Relaxed point defects in La3Ge5 (Cmcm)

Each is one defect in a periodic cell, named by the atoms that it adds and removes. Nearby atoms may have rearranged, and its site needn't be the most stable one. Unless it was free, the lattice is the bulk crystal's, which may come from another functional.

One La vacancy (Ge30La17), relaxed in r2SCAN:
47
Lattice="9.7952 0 0 0 0 9.8154 -4.8976 -11.9537 0" pbc="T T T"
La -2.047 -7.946 0.045
La 2.047 -7.946 0.045
La 2.902 -4.002 0.019
La 6.893 -4.002 0.019
Ge 4.898 -9.438 0.589
Ge 0 -5.48 0.582
Ge 4.898 -1.525 0.588
Ge 4.898 -11.556 2.454
La 0 -10.745 2.454
Ge -3.035 -9.715 2.454
Ge 3.035 -9.715 2.454
Ge 0 -7.539 2.454
Ge -1.889 -5.669 2.454
Ge 1.889 -5.669 2.454
Ge 4.898 -3.61 2.454
La 0 -2.764 2.454
Ge 3.012 -1.698 2.454
Ge 6.783 -1.698 2.454
Ge 4.898 -9.438 4.318
Ge 0 -5.48 4.326
Ge 4.898 -1.525 4.319
La -2.883 -11.949 4.91
La 2.883 -11.949 4.91
La -2.047 -7.946 4.863
La 2.047 -7.946 4.863
La 2.902 -4.002 4.889
La 6.893 -4.002 4.889
Ge 4.898 -6.467 5.335
Ge 0 -10.414 5.484
Ge 0 -2.472 5.478
Ge -1.899 -10.217 7.362
Ge 1.899 -10.217 7.362
La 4.898 -9.164 7.362
Ge 0 -8.383 7.362
Ge 3.077 -6.293 7.362
Ge 6.718 -6.293 7.362
La 0 -5.192 7.362
Ge 4.898 -4.411 7.362
Ge 1.896 -2.302 7.362
Ge 7.9 -2.302 7.362
La 4.898 -1.201 7.362
Ge 0 -0.435 7.362
Ge 0 -10.414 9.239
Ge 0 -2.472 9.245
Ge 4.898 -6.467 9.388
La -2.883 -11.949 9.813
La 2.883 -11.949 9.813

One Ge vacancy (Ge29La18), relaxed in r2SCAN:
47
Lattice="9.7952 0 0 0 0 9.8154 -4.8976 -11.9537 0" pbc="T T T"
La -2.89 -11.928 0.017
La 2.89 -11.928 0.017
La -2.01 -7.99 0.012
La 2.01 -7.99 0.012
Ge 0 -5.528 0.59
Ge 4.898 -1.523 0.571
Ge 4.898 -9.505 0.671
La 0 -10.765 2.402
Ge 4.898 -3.583 2.449
La 0 -2.761 2.428
Ge 3.002 -1.724 2.439
Ge 6.793 -1.724 2.439
Ge 4.898 -11.458 2.524
Ge -3.005 -9.679 2.518
Ge 3.005 -9.679 2.518
Ge 0 -7.569 2.468
La 4.898 -6.814 2.502
Ge -1.895 -5.694 2.464
Ge 1.895 -5.694 2.464
Ge 4.898 -1.5 4.328
Ge 0 -5.47 4.351
La -1.99 -7.934 4.926
La 1.99 -7.934 4.926
La 2.9 -3.992 4.923
La 6.896 -3.992 4.923
La 2.042 -0.003 4.869
La 7.753 -0.003 4.869
Ge 0 -10.44 5.443
Ge 4.898 -6.541 5.483
Ge 0 -2.49 5.462
Ge -1.956 -10.22 7.328
Ge 1.956 -10.22 7.328
Ge 0 -8.405 7.349
Ge 1.865 -2.241 7.347
Ge 7.93 -2.241 7.347
Ge 0 -0.313 7.318
La 4.898 -9.135 7.424
Ge 3.005 -6.25 7.376
Ge 6.79 -6.25 7.376
La 0 -5.171 7.377
Ge 4.898 -4.4 7.374
La 4.898 -1.18 7.357
Ge 0 -10.434 9.191
Ge 0 -2.447 9.214
Ge 4.898 -6.456 9.274
La 2.879 -3.995 9.806
La 6.916 -3.995 9.806
